Relaxed structures from a DFT study of these cases:
- bulk tetragonal (P4mm) BaTiO3; stress-free
- bulk cubic perovskite SrMoO3; stress-free
- a shorted capacitor of tetragonal (P4mm) BaTiO3 (001) between MoO2-ended SrMoO3(001) electrodes; 17 cation planes thick, ending in BaO, cubic perovskite SrMoO3 strained to fit the film, abrupt single-domain model

They can include metastable forms, forms that only their symmetry keeps from distorting, and reference structures, such as a clean host or a free molecule. Many lattices were held, and may come from another functional. Learned potentials proposed many of the starting structures, and made any amorphous part.

A periodic stack of film and electrode (9 Ba, 4 Mo, 36 O, 3 Sr and 8 Ti atoms), relaxed in r2SCAN+rVV10 with its third lattice vector free:
60
Lattice="3.9652 0 0 0 3.9652 0 0 0 48.2441" pbc="T T T"
Ba 0 0 0.056
O 1.983 0 1.975
O 0 1.983 1.975
Ti 1.983 1.983 2.075
O 1.983 1.983 3.956
Ba 0 0 4.051
O 1.983 0 6.014
O 0 1.983 6.014
Ti 1.983 1.983 6.116
O 1.983 1.983 7.988
Ba 0 0 8.075
O 1.983 0 10.046
O 0 1.983 10.046
Ti 1.983 1.983 10.15
O 1.983 1.983 12.021
Ba 0 0 12.105
O 1.983 0 14.076
O 0 1.983 14.076
Ti 1.983 1.983 14.179
Ba 0 0 16.134
O 1.983 1.983 16.051
O 1.983 0 18.106
O 0 1.983 18.106
Ti 1.983 1.983 18.207
O 1.983 1.983 20.083
Ba 0 0 20.162
O 1.983 0 22.135
O 0 1.983 22.135
Ti 1.983 1.983 22.23
O 1.983 1.983 24.115
Ba 0 0 24.183
O 1.983 0 26.161
O 0 1.983 26.161
Ti 1.983 1.983 26.237
O 1.983 1.983 28.148
Ba 0 0 28.189
O 1.983 0 30.188
O 0 1.983 30.188
Ti 1.983 1.983 30.216
Ba 0 0 32.166
O 1.983 1.983 32.172
Mo 1.983 1.983 34.232
O 1.983 0 34.267
O 0 1.983 34.267
Sr 0 0 36.213
O 1.983 1.983 36.235
O 1.983 0 38.228
O 0 1.983 38.228
Mo 1.983 1.983 38.227
Sr 0 0 40.212
O 1.983 1.983 40.212
O 1.983 0 42.191
O 0 1.983 42.191
Mo 1.983 1.983 42.195
Sr 0 0 44.225
O 1.983 1.983 44.177
O 1.983 0 46.132
O 0 1.983 46.132
Mo 1.983 1.983 46.189
O 1.983 1.983 48.193
